Relaxed crystal structures

Sr4As2S (I-42d), relaxed in r2SCAN:
{"group": "I-42d", "cell": {"a": 9.349, "c": 9.394}, "sites": [["S", "4a", 0, 0, 0], ["As", "8d", 0.3684, 0.25, 0.125], ["Sr", "16e", 0.0684, 0.3143, 0.9392]]}

SrBe2As2 (P-3m1), relaxed in r2SCAN:
{"group": "P-3m1", "cell": {"a": 3.945, "c": 7.095}, "sites": [["Sr", "1a", 0, 0, 0], ["Be", "2d", "1/3", "2/3", 0.6196], ["As", "2d", "1/3", "2/3", 0.2917]]}

SrBe2As2 (I4/mmm), relaxed in r2SCAN:
{"group": "I4/mmm", "cell": {"a": 3.792, "c": 12.878}, "sites": [["Sr", "2a", 0, 0, 0], ["Be", "4d", 0, 0.5, 0.25], ["As", "4e", 0, 0, 0.354]]}

SrMgBe4As4 (P-3m1), relaxed in r2SCAN:
{"group": "P-3m1", "cell": {"a": 3.862, "c": 13.515}, "sites": [["Sr", "1a", 0, 0, 0], ["Mg", "1b", 0, 0, 0.5], ["Be", "2d", "1/3", "2/3", 0.326], ["Be", "2d", "1/3", "2/3", 0.7963], ["As", "2d", "1/3", "2/3", 0.155], ["As", "2d", "1/3", "2/3", 0.6238]]}

SrBe2As2 (Pnma), relaxed in r2SCAN:
{"group": "Pnma", "cell": {"a": 9.313, "b": 3.897, "c": 10.08}, "sites": [["Sr", "4c", 0.2454, 0.25, 0.3244], ["Be", "4c", 0.044, 0.25, 0.6126], ["Be", "4c", 0.0957, 0.25, 0.0488], ["As", "4c", 0.479, 0.25, 0.6591], ["As", "4c", 0.3497, 0.25, 0.0419]]}

Sr3MgBe5As6 (P31m), relaxed in r2SCANh:
{"group": "P31m", "cell": {"a": 6.982, "c": 7.152}, "sites": [["Sr", "3c", 0.6659, 0, 0], ["Mg", "1a", 0, 0, 0.6176], ["Be", "2b", "1/3", "2/3", 0.6185], ["Be", "3c", 0.3393, 0, 0.378], ["As", "1a", 0, 0, 0.2686], ["As", "2b", "1/3", "2/3", 0.2891], ["As", "3c", 0.3564, 0, 0.7072]]}

Sr7MgBe13As14 (P3), relaxed in r2SCAN:
{"group": "P3", "cell": {"a": 10.537, "c": 7.12}, "sites": [["Sr", "1c", "2/3", "1/3", 0], ["Sr", "3d", 0.8072, 0.7586, -0.0008], ["Sr", "3d", 0.3848, 0.4803, 0.0052], ["Mg", "1a", 0, 0, 0.6201], ["Be", "3d", 0.2884, 0.8548, 0.6216], ["Be", "3d", 0.7083, 0.1419, 0.6206], ["Be", "1b", "1/3", "2/3", 0.384], ["Be", "3d", 0.1936, 0.2413, 0.3793], ["Be", "3d", 0.6201, 0.5243, 0.3822], ["As", "1a", 0, 0, 0.2696], ["As", "3d", 0.2849, 0.8566, 0.294], ["As", "3d", 0.7135, 0.1431, 0.2922], ["As", "1b", "1/3", "2/3", 0.7107], ["As", "3d", 0.2045, 0.2561, 0.7118], ["As", "3d", 0.6224, 0.5254, 0.7081]]}

Sr3Be5ZnAs6 (P31m), relaxed in r2SCANh:
{"group": "P31m", "cell": {"a": 6.909, "c": 7.124}, "sites": [["Sr", "3c", 0.6685, 0, 0], ["Zn", "1a", 0, 0, 0.628], ["Be", "2b", "1/3", "2/3", 0.6173], ["Be", "3c", 0.3352, 0, 0.3785], ["As", "1a", 0, 0, 0.2801], ["As", "2b", "1/3", "2/3", 0.2897], ["As", "3c", 0.3499, 0, 0.7087]]}

LiSrAs (Pnma), relaxed in r2SCANh:
{"group": "Pnma", "cell": {"a": 7.619, "b": 4.511, "c": 8.093}, "sites": [["Sr", "4c", 0.0079, 0.25, 0.7034], ["Li", "4c", 0.1529, 0.25, 0.0699], ["As", "4c", 0.2768, 0.25, 0.4049]]}

Li2BaSrSb2 (P-3m1), relaxed in r2SCANh:
{"group": "P-3m1", "cell": {"a": 4.863, "c": 8.789}, "sites": [["Sr", "1a", 0, 0, 0], ["Ba", "1b", 0, 0, 0.5], ["Li", "2d", "1/3", "2/3", 0.779], ["Sb", "2d", "1/3", "2/3", 0.2357]]}

Li4Sr4Sb3As (Pm), relaxed in r2SCANh:
{"group": "Pm", "cell": {"a": 7.964, "b": 4.742, "c": 8.396, "beta": 90.19}, "sites": [["Sr", "1a", 0.011, 0, 0.7], ["Sr", "1a", 0.5057, 0, 0.7947], ["Sr", "1b", 0.4918, 0.5, 0.2154], ["Sr", "1b", 0.0033, 0.5, 0.2978], ["Li", "1a", 0.1604, 0, 0.083], ["Li", "1a", 0.6479, 0, 0.427], ["Li", "1b", 0.3402, 0.5, 0.5683], ["Li", "1b", 0.8437, 0.5, 0.9284], ["As", "1a", 0.2751, 0, 0.4076], ["Sb", "1a", 0.7761, 0, 0.0992], ["Sb", "1b", 0.224, 0.5, 0.9076], ["Sb", "1b", 0.7233, 0.5, 0.5938]]}

Li4Sr4Sb3As (Pm), relaxed in r2SCAN:
{"group": "Pm", "cell": {"a": 7.963, "b": 4.747, "c": 8.406, "beta": 90.19}, "sites": [["Sr", "1a", 0.011, 0, 0.7], ["Sr", "1a", 0.5057, 0, 0.795], ["Sr", "1b", 0.4916, 0.5, 0.2157], ["Sr", "1b", 0.0033, 0.5, 0.2979], ["Li", "1a", 0.1607, 0, 0.083], ["Li", "1a", 0.6475, 0, 0.4272], ["Li", "1b", 0.3401, 0.5, 0.5684], ["Li", "1b", 0.8435, 0.5, 0.9285], ["As", "1a", 0.275, 0, 0.4076], ["Sb", "1a", 0.7761, 0, 0.0995], ["Sb", "1b", 0.2241, 0.5, 0.9077], ["Sb", "1b", 0.7232, 0.5, 0.5941]]}

Li4Sr4Sb3As (Pmc21), relaxed in r2SCAN:
{"group": "Pmc2_1", "cell": {"a": 9.478, "b": 8.439, "c": 7.957}, "sites": [["Sr", "2a", 0, 0.4415, 0.01], ["Sr", "2b", 0.5, 0.4599, -0.0067], ["Sr", "4c", 0.2415, 0.9587, 0.4887], ["Li", "2a", 0, 0.8247, 0.1419], ["Li", "2b", 0.5, 0.8275, 0.1491], ["Li", "4c", 0.2375, 0.3178, 0.3357], ["As", "2a", 0, 0.148, 0.2652], ["Sb", "2b", 0.5, 0.1569, 0.2682], ["Sb", "4c", 0.2469, 0.6559, 0.216]]}

Li4Sr4Sb3As (P63/mmc), relaxed in r2SCAN:
{"group": "P6_3/mmc", "cell": {"a": 9.435, "c": 8.448}, "sites": [["Sr", "2a", 0, 0, 0], ["Sr", "6g", 0.5, 0, 0], ["Li", "2c", "1/3", "2/3", 0.25], ["Li", "6h", 0.8258, 0.6516, 0.25], ["As", "2d", "1/3", "2/3", 0.75], ["Sb", "6h", 0.1665, 0.333, 0.25]]}
